Relaxed point defects in Na2Pd9Hg (P4/mmm)

Each is one defect in a periodic cell, named by the atoms that it adds and removes. Nearby atoms may have rearranged, and its site needn't be the most stable one. Unless it was free, the lattice is the bulk crystal's, which may come from another functional.

One interstitial H atom (HHg2Na4Pd18), relaxed in r2SCAN with the lattice free:
25
Lattice="-3.9867 -3.9867 0 -7.9735 0 0 19.9336 0 -12.0306" pbc="T T T"
Pd 5.993 -3.986 -10.034
Pd 7.985 -1.994 -10.034
Pd 11.975 -1.994 -10.034
Pd 13.966 -0.002 -10.034
Pd 5.993 -1.994 -8.024
Pd 9.98 -1.994 -8.042
Na 7.986 -0.001 -8.02
Na 11.973 -0.001 -8.02
Pd 5.993 -3.967 -6.032
H 2.006 -1.994 -6.032
Pd 4.02 -1.994 -6.032
Pd 7.966 -1.994 -6.032
Pd 5.993 -0.021 -6.032
Pd -1.981 -1.994 -4.039
Pd 2.006 -1.994 -4.022
Na 0.013 -0.001 -4.043
Na 4 -0.001 -4.043
Pd -1.981 -3.986 -2.029
Pd -3.972 -1.994 -2.029
Pd 0.011 -1.994 -2.029
Pd -1.981 -0.002 -2.029
Pd -5.967 -1.994 -0.023
Pd -1.981 -1.994 -0.01
Hg -3.974 -0.001 -0.016
Hg 0.013 -0.001 -0.016
